Computed properties of Hf2Mn3Ru (R-3m)

Hf2Mn3Ru was modelled from Hf2Mn3Co (R-3m; itself a constructed crystal) by replacing Co by Ru.

How was it computed?
PBEsol: plane-wave DFT (VASP), gave the structure
PET-OMat-S: machine-learned potential, relaxed for itself

Computing times, on virtual CPUs of a shared Intel Xeon server
Method | k-points | One run
PBEsol (VASP) | 10×10×10 | not given
r2SCAN (Quantum ESPRESSO) | 10×10×10 | 20 min on 16 CPUs
PET-OMat-S | n/a | under 1 s on 1 CPU
PBEsol+DMFT (w2dynamics) | 12×12×12 | not given
One run is the wall time to compute the 6-atom cell from scratch, at fixed geometry with those k-points, plus any analysis of its bands, orbitals and charges, which differs between methods. DMFT's k-points and times are for primitive cells, which can have fewer atoms, and one run covers its bands and all the iterations of its loop.

The formation energy's elemental references include antiferromagnetic fcc Mn. The anisotropy is the energy with the spins across an axis, as a mean over such directions, less that with them along it. Here that axis is the crystal's main axis of symmetry. It is the spin-orbit part alone, with no dipolar or shape energy, for a perfectly ordered crystal at 0 K, from the magnetic force theorem on a finer k-mesh than the one listed (in the first method, 16×16×16). In tests on 17 metals, PBEsol gave the measured sign for 16, but came within a factor of two for only 10. Bulk Hf2Mn3Ru was computed with parallel spins. At its relaxed geometry under PBEsol, one antiparallel start ends within 15 meV per magnetic atom, so the true order is left open.

Where are the atoms?
The crystal is trigonal, R-3m (No. 166, hexagonal axes), with a = 4.856 Å, c = 12.476 Å. Its sites are Mn 9d (0, 1/2, 1/2); Ru 3a (0, 0, 0); Hf 6c (0, 0, 0.3770).

What does the calculation predict?
Property | Method and value
Formation energy (eV/atom) | PBEsol gives −0.329, PET-OMat-S gives −0.348
Spin moment per atom (μB) | PBEsol gives 0.39
Volume per atom (Å³) | PBEsol gives 14.16, PET-OMat-S gives 14.86
Magnetocrystalline anisotropy (positive for an easy axis), in meV/atom | PBEsol gives −0.110

It has no band gap in PBEsol, and the states at the Fermi level are mainly Mn d. r2SCAN in the program Quantum ESPRESSO disagrees on the spin moment per atom, giving 1.11 μB. GAM in the program VASP disagrees on the spin moment per atom, giving 0.89 μB. Dynamical mean-field theory (PBEsol+DMFT in w2dynamics; U = 6 eV and J = 0.76 eV on Mn d; U = 4.7 eV and J = 0.62 eV on Ru d) describes the paramagnet at 600 K. Such results depend on U and J. The paramagnet is a metal whose quasiparticles are damped, so its mass enhancement is rough. It has a mass enhancement of 2.0 and unscreened d moments of up to 1.0 μB.

What is known of its stability?
At 0 K, PET-OMat-S finds no imaginary vibration in a supercell of 48 atoms.